Relaxed structures from a DFT study of O2 adsorbed on Ir(111) precovered with 3.1 acac per nm²

They can include metastable forms and reference structures, such as a clean host or a free molecule. Learned potentials proposed many of the starting structures, and made any amorphous part.

A slab (C25H35Ir150O12), relaxed in rev-vdW-DF2 with the first 100 atoms held:
222
Lattice="13.643 0 0 -6.8215 11.8152 0 0 0 30" pbc="T T F"
Ir 1.364 0.788 6
Ir 4.093 0.788 6
Ir 6.821 0.788 6
Ir 9.55 0.788 6
Ir 12.279 0.788 6
Ir 0 3.151 6
Ir 2.729 3.151 6
Ir 5.457 3.151 6
Ir 8.186 3.151 6
Ir 10.914 3.151 6
Ir -1.364 5.514 6
Ir 1.364 5.514 6
Ir 4.093 5.514 6
Ir 6.822 5.514 6
Ir 9.55 5.514 6
Ir -2.729 7.877 6
Ir 0 7.877 6
Ir 2.729 7.877 6
Ir 5.457 7.877 6
Ir 8.186 7.877 6
Ir -4.093 10.24 6
Ir -1.364 10.24 6
Ir 1.364 10.24 6
Ir 4.093 10.24 6
Ir 6.822 10.24 6
Ir 0 0 8.228
Ir 2.729 0 8.228
Ir 5.457 0 8.228
Ir 8.186 0 8.228
Ir 10.914 0 8.228
Ir -1.364 2.363 8.228
Ir 1.364 2.363 8.228
Ir 4.093 2.363 8.228
Ir 6.822 2.363 8.228
Ir 9.55 2.363 8.228
Ir -2.729 4.726 8.228
Ir 0 4.726 8.228
Ir 2.729 4.726 8.228
Ir 5.457 4.726 8.228
Ir 8.186 4.726 8.228
Ir -4.093 7.089 8.228
Ir -1.364 7.089 8.228
Ir 1.364 7.089 8.228
Ir 4.093 7.089 8.228
Ir 6.821 7.089 8.228
Ir -5.457 9.452 8.228
Ir -2.729 9.452 8.228
Ir 0 9.452 8.228
Ir 2.729 9.452 8.228
Ir 5.457 9.452 8.228
Ir 0 1.575 10.456
Ir 2.729 1.575 10.456
Ir 5.457 1.575 10.456
Ir 8.186 1.575 10.456
Ir 10.914 1.575 10.456
Ir -1.364 3.938 10.456
Ir 1.364 3.938 10.456
Ir 4.093 3.938 10.456
Ir 6.822 3.938 10.456
Ir 9.55 3.938 10.456
Ir -2.729 6.301 10.456
Ir 0 6.301 10.456
Ir 2.729 6.301 10.456
Ir 5.457 6.301 10.456
Ir 8.186 6.301 10.456
Ir -4.093 8.665 10.456
Ir -1.364 8.665 10.456
Ir 1.364 8.665 10.456
Ir 4.093 8.665 10.456
Ir 6.821 8.665 10.456
Ir -5.457 11.027 10.456
Ir -2.729 11.027 10.456
Ir 0 11.027 10.456
Ir 2.729 11.027 10.456
Ir 5.457 11.027 10.456
Ir 1.364 0.788 12.684
Ir 4.093 0.788 12.684
Ir 6.821 0.788 12.684
Ir 9.55 0.788 12.684
Ir 12.279 0.788 12.684
Ir 0 3.151 12.684
Ir 2.729 3.151 12.684
Ir 5.457 3.151 12.684
Ir 8.186 3.151 12.684
Ir 10.914 3.151 12.684
Ir -1.364 5.514 12.684
Ir 1.364 5.514 12.684
Ir 4.093 5.514 12.684
Ir 6.822 5.514 12.684
Ir 9.55 5.514 12.684
Ir -2.729 7.877 12.684
Ir 0 7.877 12.684
Ir 2.729 7.877 12.684
Ir 5.457 7.877 12.684
Ir 8.186 7.877 12.684
Ir -4.093 10.24 12.684
Ir -1.364 10.24 12.684
Ir 1.364 10.24 12.684
Ir 4.093 10.24 12.684
Ir 6.822 10.24 12.684
Ir -0.011 0.019 14.882
Ir 2.731 0.004 14.889
Ir 5.451 0.013 14.945
Ir 10.894 0.015 14.914
Ir -1.365 2.372 14.899
Ir 1.356 2.367 14.939
Ir 4.089 2.359 14.925
Ir 6.803 2.354 14.905
Ir 9.557 2.373 14.901
Ir 0.007 4.722 14.893
Ir 5.43 4.73 14.934
Ir 8.186 4.73 14.898
Ir 10.898 4.732 14.917
Ir -1.38 7.088 14.895
Ir 1.384 7.093 14.925
Ir 4.093 7.09 14.93
Ir 6.799 7.083 14.944
Ir 9.538 7.08 14.904
Ir 5.447 9.446 14.897
Ir 8.157 9.435 14.895
Ir -2.73 9.481 14.897
Ir 0.011 9.46 14.902
Ir 2.727 9.461 14.942
Ir 1.366 11.809 14.906
Ir 2.723 4.721 14.976
Ir 8.224 1.597 17.048
Ir 6.839 3.92 17.038
Ir -0.016 6.335 17.035
Ir -4.088 8.692 17.041
Ir -5.477 10.993 17.028
Ir 5.461 11.032 17.031
Ir 0.019 1.505 17.091
Ir 2.73 1.543 17.104
Ir 5.508 1.568 17.143
Ir 1.332 3.94 17.13
Ir 4.098 3.903 17.136
Ir 9.556 3.912 17.095
Ir -1.363 3.974 17.076
Ir -2.712 6.325 17.131
Ir 2.712 6.304 17.14
Ir 5.466 6.276 17.124
Ir 8.195 6.3 17.128
Ir -1.395 8.652 17.055
Ir 1.365 8.656 17.102
Ir 4.112 8.68 17.134
Ir 6.835 8.683 17.14
Ir -2.742 10.999 17.134
Ir 0.011 11.023 17.128
Ir 2.753 11.059 17.144
Ir 10.975 1.605 17.249
O -0.387 1.434 19.084
C -1.367 3.628 19.136
O 4.115 3.66 19.119
O 5.272 6.294 19.11
O 2.936 6.41 19.107
C 2.92 1.547 19.196
O 5.37 1.697 19.154
C 12.051 2.094 19.175
O 1.027 4.032 19.217
O 9.278 3.965 19.23
C 4.222 8.485 19.231
O 1.028 8.633 19.21
C 8.319 6.175 19.27
O -2.937 6.531 19.322
O 6.604 8.891 19.261
C 0.124 10.873 19.251
O -3.117 11.082 19.268
O 2.516 11.196 19.3
C 8.285 4.717 19.515
H 2.064 2.084 19.625
C 4.222 2.357 19.61
H -2.217 4.13 19.616
C 4.128 6.92 19.604
C 0.081 9.414 19.55
C 2.947 0.18 19.718
H 7.428 6.653 19.695
H 3.35 8.964 19.699
H -0.734 11.393 19.695
C -0.105 4.068 19.765
C 9.562 6.769 19.785
C 5.462 9.027 19.794
C 1.389 11.384 19.819
H 7.04 3.087 20.12
H 6.243 4.697 20.174
H 11.021 0.557 20.273
C 7.182 4.152 20.348
C 11.238 1.627 20.362
H 10.293 2.182 20.419
H -1.113 7.833 20.354
H -1.876 9.467 20.42
H -5.803 11.569 20.425
C -0.94 8.903 20.519
H -4.756 8.565 20.655
H 5.526 10.841 20.882
C -4.785 11.638 20.853
H 7.596 1.203 21.016
C -4.224 7.655 20.988
C 4.295 2.452 21.143
C 4.086 6.683 21.12
C 5.453 9.763 21.106
C 8.124 0.245 21.156
C -0.148 4.607 21.164
H -0.813 5.487 21.173
H 11.817 1.802 21.292
H 3.942 5.606 21.282
H -4.513 10.674 21.301
H 5.124 3.103 21.442
H 7.466 4.266 21.414
H -3.255 7.927 21.416
H 3.358 2.876 21.533
H 0.856 4.896 21.5
H -0.55 9.052 21.546
H 9.114 0.428 21.586
H 2.007 0.617 21.612
H 4.453 1.453 21.578
H 5.027 6.998 21.595
H 3.244 7.232 21.565
H 8.78 7.175 21.746
H 6.337 9.493 21.703
H 4.534 9.586 21.675
H -0.593 3.864 21.847
H 0.686 11.462 21.845

A slab (C25H35Ir150O12), relaxed in rev-vdW-DF2 with the first 100 atoms held:
222
Lattice="13.643 0 0 -6.8215 11.8152 0 0 0 30" pbc="T T F"
Ir 1.364 0.788 6
Ir 4.093 0.788 6
Ir 6.821 0.788 6
Ir 9.55 0.788 6
Ir 12.279 0.788 6
Ir 0 3.151 6
Ir 2.729 3.151 6
Ir 5.457 3.151 6
Ir 8.186 3.151 6
Ir 10.914 3.151 6
Ir -1.364 5.514 6
Ir 1.364 5.514 6
Ir 4.093 5.514 6
Ir 6.822 5.514 6
Ir 9.55 5.514 6
Ir -2.729 7.877 6
Ir 0 7.877 6
Ir 2.729 7.877 6
Ir 5.457 7.877 6
Ir 8.186 7.877 6
Ir -4.093 10.24 6
Ir -1.364 10.24 6
Ir 1.364 10.24 6
Ir 4.093 10.24 6
Ir 6.822 10.24 6
Ir 0 0 8.228
Ir 2.729 0 8.228
Ir 5.457 0 8.228
Ir 8.186 0 8.228
Ir 10.914 0 8.228
Ir -1.364 2.363 8.228
Ir 1.364 2.363 8.228
Ir 4.093 2.363 8.228
Ir 6.822 2.363 8.228
Ir 9.55 2.363 8.228
Ir -2.729 4.726 8.228
Ir 0 4.726 8.228
Ir 2.729 4.726 8.228
Ir 5.457 4.726 8.228
Ir 8.186 4.726 8.228
Ir -4.093 7.089 8.228
Ir -1.364 7.089 8.228
Ir 1.364 7.089 8.228
Ir 4.093 7.089 8.228
Ir 6.821 7.089 8.228
Ir -5.457 9.452 8.228
Ir -2.729 9.452 8.228
Ir 0 9.452 8.228
Ir 2.729 9.452 8.228
Ir 5.457 9.452 8.228
Ir 0 1.575 10.456
Ir 2.729 1.575 10.456
Ir 5.457 1.575 10.456
Ir 8.186 1.575 10.456
Ir 10.914 1.575 10.456
Ir -1.364 3.938 10.456
Ir 1.364 3.938 10.456
Ir 4.093 3.938 10.456
Ir 6.822 3.938 10.456
Ir 9.55 3.938 10.456
Ir -2.729 6.301 10.456
Ir 0 6.301 10.456
Ir 2.729 6.301 10.456
Ir 5.457 6.301 10.456
Ir 8.186 6.301 10.456
Ir -4.093 8.665 10.456
Ir -1.364 8.665 10.456
Ir 1.364 8.665 10.456
Ir 4.093 8.665 10.456
Ir 6.821 8.665 10.456
Ir -5.457 11.027 10.456
Ir -2.729 11.027 10.456
Ir 0 11.027 10.456
Ir 2.729 11.027 10.456
Ir 5.457 11.027 10.456
Ir 1.364 0.788 12.684
Ir 4.093 0.788 12.684
Ir 6.821 0.788 12.684
Ir 9.55 0.788 12.684
Ir 12.279 0.788 12.684
Ir 0 3.151 12.684
Ir 2.729 3.151 12.684
Ir 5.457 3.151 12.684
Ir 8.186 3.151 12.684
Ir 10.914 3.151 12.684
Ir -1.364 5.514 12.684
Ir 1.364 5.514 12.684
Ir 4.093 5.514 12.684
Ir 6.822 5.514 12.684
Ir 9.55 5.514 12.684
Ir -2.729 7.877 12.684
Ir 0 7.877 12.684
Ir 2.729 7.877 12.684
Ir 5.457 7.877 12.684
Ir 8.186 7.877 12.684
Ir -4.093 10.24 12.684
Ir -1.364 10.24 12.684
Ir 1.364 10.24 12.684
Ir 4.093 10.24 12.684
Ir 6.822 10.24 12.684
Ir -0.004 0.015 14.894
Ir 2.73 0.013 14.9
Ir 5.465 0.007 14.913
Ir 8.191 0.03 14.935
Ir 10.905 0.01 14.929
Ir 1.357 2.369 14.894
Ir 4.079 2.367 14.932
Ir 9.556 2.389 14.9
Ir 12.26 2.359 14.935
Ir -2.726 4.73 14.899
Ir -0.031 4.716 14.936
Ir 2.723 4.749 14.932
Ir 5.433 4.71 14.944
Ir 8.183 4.736 14.946
Ir -1.358 7.112 14.91
Ir 1.342 7.071 14.925
Ir 4.079 7.099 14.928
Ir 6.811 7.083 14.896
Ir 9.53 7.086 14.883
Ir 2.72 9.45 14.89
Ir 5.444 9.447 14.889
Ir 8.167 9.447 14.877
Ir -2.722 9.468 14.895
Ir -0.006 9.475 14.917
Ir 6.847 2.392 14.963
Ir -4.097 8.687 17.02
Ir 2.74 1.501 17.099
Ir 5.468 1.596 17.068
Ir -1.371 3.856 17.113
Ir 1.355 3.938 17.085
Ir 4.057 3.909 17.145
Ir -0.028 6.286 17.113
Ir 2.721 6.321 17.119
Ir 5.453 6.294 17.085
Ir 8.238 6.336 17.088
Ir -2.722 6.355 17.058
Ir 1.346 8.646 17.08
Ir -1.362 8.694 17.112
Ir 4.166 8.68 17.071
Ir -5.469 10.977 17.051
Ir -2.73 11.024 17.133
Ir 0.031 11.043 17.1
Ir 5.516 11.019 17.057
Ir 10.898 1.498 17.154
Ir 0.05 1.566 17.188
Ir 8.235 1.566 17.156
Ir 6.835 3.943 17.158
Ir 9.607 4.027 17.192
Ir 6.837 8.633 17.206
Ir 2.742 10.906 17.182
O 8.847 1.514 19.032
O 10.291 1.539 19.027
O 4.048 9.107 19.044
O 2.208 1.311 19.068
C 0.985 1.967 19.128
C 1.286 3.496 19.124
O -1.839 3.821 19.083
C -2.703 6.024 19.101
C 5.789 6.542 19.129
O 8.139 6.89 19.071
C 6.942 7.586 19.137
C 1.684 8.838 19.126
C 10.607 4.511 19.169
O -0.296 6.304 19.229
O 2.575 6.577 19.238
C 2.878 9.843 19.153
O -0.113 11.258 19.22
O 3.694 3.882 19.274
O 6.673 4.27 19.259
O -1.651 8.798 19.286
C -2.507 11.051 19.29
C -1.239 11.781 19.516
H 0.467 4.035 19.626
H -3.505 6.597 19.585
H 4.905 6.968 19.627
H 0.815 9.278 19.636
H -3.357 11.594 19.715
C 2.576 3.749 19.826
C 6.208 5.289 19.819
C -1.415 6.251 19.793
C 2.103 7.59 19.808
C -2.446 9.663 19.755
H -0.048 0.353 20.108
H 7.691 9.367 20.096
C 0.094 1.437 20.236
H 6.459 1.806 20.204
H -0.886 1.934 20.215
H 4.654 1.765 20.257
H 9.287 3.159 20.278
C 6.915 8.609 20.259
H 5.936 9.105 20.29
C 2.936 10.771 20.347
H 3.795 11.448 20.259
C 5.575 1.184 20.397
C 9.756 4.141 20.374
H 2.023 11.372 20.425
H 8.975 4.902 20.503
H -3.825 8.333 20.73
C -3.281 9.265 20.941
H 0.564 1.609 21.225
H 7.105 8.113 21.233
H -3.994 10.052 21.217
C 2.566 3.746 21.329
H 10.4 4.129 21.273
C 6.144 5.25 21.32
C -1.391 6.272 21.298
C 2.098 7.556 21.312
H 3.059 10.169 21.267
H 5.607 0.837 21.45
H -1.077 5.27 21.64
H 2.563 2.692 21.659
H 1.651 4.209 21.721
H 3.459 4.236 21.736
H 6.208 4.219 21.689
H 5.233 5.746 21.684
H 7.003 5.821 21.713
H -2.381 6.481 21.72
H 1.951 6.533 21.68
H -0.658 7.003 21.66
H 3.09 7.906 21.651
H 1.346 8.234 21.732
H -2.608 9.082 21.796

A slab (C25H35Ir150O12), relaxed in rev-vdW-DF2 with the first 100 atoms held:
222
Lattice="13.643 0 0 -6.8215 11.8152 0 0 0 30" pbc="T T F"
Ir 1.364 0.788 6
Ir 4.093 0.788 6
Ir 6.821 0.788 6
Ir 9.55 0.788 6
Ir 12.279 0.788 6
Ir 0 3.151 6
Ir 2.729 3.151 6
Ir 5.457 3.151 6
Ir 8.186 3.151 6
Ir 10.914 3.151 6
Ir -1.364 5.514 6
Ir 1.364 5.514 6
Ir 4.093 5.514 6
Ir 6.822 5.514 6
Ir 9.55 5.514 6
Ir -2.729 7.877 6
Ir 0 7.877 6
Ir 2.729 7.877 6
Ir 5.457 7.877 6
Ir 8.186 7.877 6
Ir -4.093 10.24 6
Ir -1.364 10.24 6
Ir 1.364 10.24 6
Ir 4.093 10.24 6
Ir 6.822 10.24 6
Ir 0 0 8.228
Ir 2.729 0 8.228
Ir 5.457 0 8.228
Ir 8.186 0 8.228
Ir 10.914 0 8.228
Ir -1.364 2.363 8.228
Ir 1.364 2.363 8.228
Ir 4.093 2.363 8.228
Ir 6.822 2.363 8.228
Ir 9.55 2.363 8.228
Ir -2.729 4.726 8.228
Ir 0 4.726 8.228
Ir 2.729 4.726 8.228
Ir 5.457 4.726 8.228
Ir 8.186 4.726 8.228
Ir -4.093 7.089 8.228
Ir -1.364 7.089 8.228
Ir 1.364 7.089 8.228
Ir 4.093 7.089 8.228
Ir 6.821 7.089 8.228
Ir -5.457 9.452 8.228
Ir -2.729 9.452 8.228
Ir 0 9.452 8.228
Ir 2.729 9.452 8.228
Ir 5.457 9.452 8.228
Ir 0 1.575 10.456
Ir 2.729 1.575 10.456
Ir 5.457 1.575 10.456
Ir 8.186 1.575 10.456
Ir 10.914 1.575 10.456
Ir -1.364 3.938 10.456
Ir 1.364 3.938 10.456
Ir 4.093 3.938 10.456
Ir 6.822 3.938 10.456
Ir 9.55 3.938 10.456
Ir -2.729 6.301 10.456
Ir 0 6.301 10.456
Ir 2.729 6.301 10.456
Ir 5.457 6.301 10.456
Ir 8.186 6.301 10.456
Ir -4.093 8.665 10.456
Ir -1.364 8.665 10.456
Ir 1.364 8.665 10.456
Ir 4.093 8.665 10.456
Ir 6.821 8.665 10.456
Ir -5.457 11.027 10.456
Ir -2.729 11.027 10.456
Ir 0 11.027 10.456
Ir 2.729 11.027 10.456
Ir 5.457 11.027 10.456
Ir 1.364 0.788 12.684
Ir 4.093 0.788 12.684
Ir 6.821 0.788 12.684
Ir 9.55 0.788 12.684
Ir 12.279 0.788 12.684
Ir 0 3.151 12.684
Ir 2.729 3.151 12.684
Ir 5.457 3.151 12.684
Ir 8.186 3.151 12.684
Ir 10.914 3.151 12.684
Ir -1.364 5.514 12.684
Ir 1.364 5.514 12.684
Ir 4.093 5.514 12.684
Ir 6.822 5.514 12.684
Ir 9.55 5.514 12.684
Ir -2.729 7.877 12.684
Ir 0 7.877 12.684
Ir 2.729 7.877 12.684
Ir 5.457 7.877 12.684
Ir 8.186 7.877 12.684
Ir -4.093 10.24 12.684
Ir -1.364 10.24 12.684
Ir 1.364 10.24 12.684
Ir 4.093 10.24 12.684
Ir 6.822 10.24 12.684
Ir 5.441 0.025 14.924
Ir 8.187 -0.001 14.879
Ir 9.541 2.338 14.906
Ir 1.342 2.362 14.919
Ir 4.099 2.391 14.93
Ir 6.839 2.358 14.932
Ir 12.274 2.361 14.884
Ir -0.009 4.74 14.915
Ir 2.702 4.716 14.928
Ir 5.455 4.731 14.949
Ir 8.187 4.716 14.893
Ir 10.907 4.719 14.872
Ir -1.36 7.099 14.896
Ir 1.354 7.106 14.922
Ir 4.08 7.087 14.896
Ir 6.818 7.072 14.912
Ir 9.531 7.091 14.921
Ir 0 9.446 14.9
Ir 5.437 9.443 14.883
Ir -5.456 9.457 14.906
Ir -2.736 9.463 14.922
Ir 2.724 9.463 14.946
Ir -4.1 11.812 14.907
Ir 4.074 11.808 14.934
Ir 6.816 11.813 14.909
Ir 2.737 1.594 17.045
Ir 9.58 3.923 17.034
Ir -2.745 6.268 17.032
Ir 6.807 8.67 17.037
Ir -0.03 11.029 17.016
Ir 0.031 1.496 17.074
Ir 5.484 1.587 17.142
Ir 1.321 3.914 17.123
Ir 6.844 3.926 17.11
Ir -1.392 3.973 17.106
Ir 4.051 3.954 17.124
Ir -0.011 6.32 17.109
Ir 2.709 6.3 17.083
Ir 5.503 6.331 17.087
Ir 8.204 6.282 17.138
Ir -4.087 8.633 17.111
Ir -1.365 8.665 17.124
Ir 1.368 8.69 17.113
Ir -2.716 11.037 17.115
Ir 5.452 10.963 17.056
Ir 8.261 1.55 17.15
Ir 11.006 1.621 17.194
Ir 4.109 8.606 17.225
Ir -5.463 11 17.174
Ir 2.753 11.061 17.184
O -0.412 1.335 19.039
O 8.434 0.991 19.051
C 11.993 1.961 19.14
C -1.393 3.499 19.14
C 3.023 6.531 19.13
O 5.396 6.809 19.092
C 4.213 7.541 19.148
O 2.304 11.521 19.051
O 5.65 1.843 19.244
O 1.01 3.88 19.248
C 6.784 3.973 19.237
O -4.3 8.606 19.229
O 1.164 8.954 19.248
O 3.861 4.249 19.258
H 5.96 4.723 19.282
O 8.304 5.815 19.294
O -0.326 6.398 19.305
C -1.22 8.64 19.272
C -5.37 10.745 19.346
O -2.987 11.169 19.251
C -4.17 11.582 19.518
H 2.148 6.977 19.625
H -2.213 4.005 19.671
C -1.184 7.234 19.708
H -2.086 9.156 19.699
C 0.029 9.328 19.66
C -5.179 9.352 19.75
C -0.1 3.781 19.821
C 7.95 4.699 19.772
C 3.397 5.272 19.819
H -6.257 11.213 19.787
C 6.229 2.749 19.887
H 3.273 1.777 19.995
H 5.008 9.297 20.12
H 11.14 0.301 20.202
H 1.5 1.466 20.168
C 2.507 1.049 20.293
C 11.238 1.388 20.321
H -3.183 6.858 20.316
C 4.203 8.564 20.271
H 3.244 9.099 20.29
H -0.751 11.186 20.345
H 10.227 1.802 20.393
H 7.005 8.001 20.478
C -0.062 10.402 20.704
C -2.172 6.822 20.761
H 8.821 3.097 20.919
C 8.755 4.192 20.935
H 9.758 4.629 20.907
C 7.69 8.764 20.891
H 0.926 10.832 20.899
H -1.958 5.814 21.129
H 4.361 8.065 21.248
H 11.795 1.593 21.256
C -0.062 3.864 21.327
C 3.329 5.229 21.32
H 2.654 0.797 21.363
C 6.179 2.574 21.383
H 7.115 9.516 21.444
H 5.268 2.018 21.642
H 0.293 4.863 21.623
H -2.167 7.54 21.598
H 8.387 8.241 21.566
H -0.505 9.985 21.626
H 7.042 1.968 21.706
H 0.657 3.124 21.713
H 3.28 4.193 21.683
H 4.25 5.7 21.708
H 2.481 5.815 21.698
H -1.045 3.681 21.776
H 6.203 3.532 21.917
H 8.277 4.493 21.883

A slab (C25H35Ir150O12, net moment 1.6 μB), relaxed in rev-vdW-DF2 with the first 100 atoms held:
222
Lattice="13.643 0 0 -6.8215 11.8152 0 0 0 30" pbc="T T F"
Ir 1.364 0.788 6
Ir 4.093 0.788 6
Ir 6.822 0.788 6
Ir 9.55 0.788 6
Ir 12.279 0.788 6
Ir 0 3.151 6
Ir 2.729 3.151 6
Ir 5.457 3.151 6
Ir 8.186 3.151 6
Ir 10.914 3.151 6
Ir -1.364 5.514 6
Ir 1.364 5.514 6
Ir 4.093 5.514 6
Ir 6.822 5.514 6
Ir 9.55 5.514 6
Ir -2.729 7.877 6
Ir 0 7.877 6
Ir 2.729 7.877 6
Ir 5.457 7.877 6
Ir 8.186 7.877 6
Ir -4.093 10.24 6
Ir -1.364 10.24 6
Ir 1.364 10.24 6
Ir 4.093 10.24 6
Ir 6.822 10.24 6
Ir 0 0 8.228
Ir 2.729 0 8.228
Ir 5.457 0 8.228
Ir 8.186 0 8.228
Ir 10.914 0 8.228
Ir -1.364 2.363 8.228
Ir 1.364 2.363 8.228
Ir 4.093 2.363 8.228
Ir 6.822 2.363 8.228
Ir 9.55 2.363 8.228
Ir -2.729 4.726 8.228
Ir 0 4.726 8.228
Ir 2.729 4.726 8.228
Ir 5.457 4.726 8.228
Ir 8.186 4.726 8.228
Ir -4.093 7.089 8.228
Ir -1.364 7.089 8.228
Ir 1.364 7.089 8.228
Ir 4.093 7.089 8.228
Ir 6.822 7.089 8.228
Ir -5.457 9.452 8.228
Ir -2.729 9.452 8.228
Ir 0 9.452 8.228
Ir 2.729 9.452 8.228
Ir 5.457 9.452 8.228
Ir 0 1.575 10.456
Ir 2.729 1.575 10.456
Ir 5.457 1.575 10.456
Ir 8.186 1.575 10.456
Ir 10.914 1.575 10.456
Ir -1.364 3.938 10.456
Ir 1.364 3.938 10.456
Ir 4.093 3.938 10.456
Ir 6.822 3.938 10.456
Ir 9.55 3.938 10.456
Ir -2.729 6.301 10.456
Ir 0 6.301 10.456
Ir 2.729 6.301 10.456
Ir 5.457 6.301 10.456
Ir 8.186 6.301 10.456
Ir -4.093 8.664 10.456
Ir -1.364 8.664 10.456
Ir 1.364 8.664 10.456
Ir 4.093 8.664 10.456
Ir 6.822 8.664 10.456
Ir -5.457 11.028 10.456
Ir -2.729 11.028 10.456
Ir 0 11.028 10.456
Ir 2.729 11.028 10.456
Ir 5.457 11.028 10.456
Ir 1.364 0.788 12.684
Ir 4.093 0.788 12.684
Ir 6.822 0.788 12.684
Ir 9.55 0.788 12.684
Ir 12.279 0.788 12.684
Ir 0 3.151 12.684
Ir 2.729 3.151 12.684
Ir 5.457 3.151 12.684
Ir 8.186 3.151 12.684
Ir 10.914 3.151 12.684
Ir -1.364 5.514 12.684
Ir 1.364 5.514 12.684
Ir 4.093 5.514 12.684
Ir 6.822 5.514 12.684
Ir 9.55 5.514 12.684
Ir -2.729 7.877 12.684
Ir 0 7.877 12.684
Ir 2.729 7.877 12.684
Ir 5.457 7.877 12.684
Ir 8.186 7.877 12.684
Ir -4.093 10.24 12.684
Ir -1.364 10.24 12.684
Ir 1.364 10.24 12.684
Ir 4.093 10.24 12.684
Ir 6.822 10.24 12.684
Ir 5.46 0.019 14.897
Ir 8.195 0.011 14.903
Ir 10.903 0.008 14.926
Ir 1.344 2.355 14.884
Ir 4.096 2.372 14.906
Ir 6.816 2.374 14.93
Ir 9.55 2.357 14.907
Ir 12.273 2.354 14.905
Ir -2.719 4.744 14.912
Ir 0.008 4.739 14.894
Ir 2.73 4.727 14.91
Ir 5.454 4.723 14.907
Ir 8.177 4.726 14.892
Ir -4.084 7.104 14.909
Ir -1.363 7.089 14.932
Ir 1.36 7.088 14.897
Ir 4.068 7.088 14.925
Ir 6.819 7.125 14.912
Ir -2.732 9.443 14.905
Ir -0.015 9.445 14.901
Ir 5.431 9.441 14.941
Ir 2.722 9.466 14.923
Ir 8.176 9.463 14.949
Ir -4.113 11.807 14.887
Ir 6.809 11.809 14.901
Ir 2.726 1.575 17.033
Ir 5.479 6.321 17.049
Ir 8.177 6.285 17.046
Ir -0.019 11.016 17.04
Ir -2.709 11.055 17.041
Ir 5.461 1.548 17.134
Ir 8.192 1.581 17.139
Ir 10.937 1.604 17.101
Ir -1.328 3.927 17.071
Ir 1.346 3.883 17.055
Ir 6.858 3.954 17.111
Ir 9.56 3.975 17.05
Ir 2.746 6.216 17.09
Ir -2.697 6.265 17.143
Ir -4.085 8.647 17.149
Ir 4.055 8.631 17.135
Ir -1.351 8.664 17.102
Ir 1.345 8.679 17.099
Ir 6.811 8.659 17.148
Ir 2.725 11.04 17.115
Ir 5.45 11.025 17.091
Ir -5.388 11.055 17.101
Ir 0.009 1.534 17.232
Ir 4.104 3.914 17.154
Ir 0.053 6.295 17.206
O 2.249 6.016 19.057
C 1.032 6.681 19.138
C 1.336 8.207 19.132
C 5.784 11.248 19.138
O -5.502 11.57 19.086
C 0.128 0.468 19.152
O 10.76 1.82 19.239
C 8.366 1.533 19.298
O 5.22 1.592 19.286
C 4.271 3.804 19.307
O 6.652 4.217 19.26
O -3.007 6.291 19.283
C -3.936 8.518 19.293
O 3.741 8.595 19.251
O -1.555 8.902 19.253
O 6.655 8.974 19.262
O 2.436 11.108 19.273
C 5.479 4.629 19.546
C 9.624 2.236 19.621
H 0.525 8.735 19.649
C -2.718 9.311 19.569
H 4.898 11.666 19.638
C 8.409 0.123 19.714
H 7.513 2.054 19.742
H 3.389 4.284 19.747
C 4.465 2.441 19.828
C -3.769 7.143 19.803
C 2.63 8.471 19.82
H -4.805 8.999 19.75
C 6.203 9.999 19.827
H 6.078 6.64 20.037
H 0.921 2.225 20.124
H -0.01 5.077 20.13
H 4.32 6.305 20.211
H -2.051 11.245 20.202
C 0.126 1.483 20.283
H -0.839 2.004 20.327
C 5.328 5.895 20.337
C 0.184 6.149 20.279
H -0.774 6.68 20.331
H -3.828 10.983 20.331
H 8.667 3.962 20.443
C -2.838 10.52 20.442
H 10.476 3.981 20.516
C 9.574 3.363 20.602
H 0.26 10.51 20.616
H 2.896 1.444 20.835
H 8.189 6.318 20.791
C 0.695 11.495 20.836
H 6.726 0.41 21.032
C 3.779 2.049 21.102
C 9.158 6.77 21.068
H 0.72 6.276 21.24
H 0.305 0.975 21.252
C 2.648 8.477 21.323
C 6.182 9.967 21.329
H 5.48 5.64 21.403
H -2.713 10.195 21.494
H 9.502 2.939 21.622
H 9.727 6.018 21.629
H 4.445 1.427 21.715
H 3.45 2.925 21.674
H 2.772 7.433 21.661
H 8.953 7.649 21.694
H 1.703 8.848 21.737
H 6.157 8.934 21.701
H 3.493 9.064 21.704
H 7.11 10.447 21.687
H 5.341 10.549 21.73
H 1.309 11.406 21.75
O 6.4 3.519 22.284
O 6.826 2.399 22.666
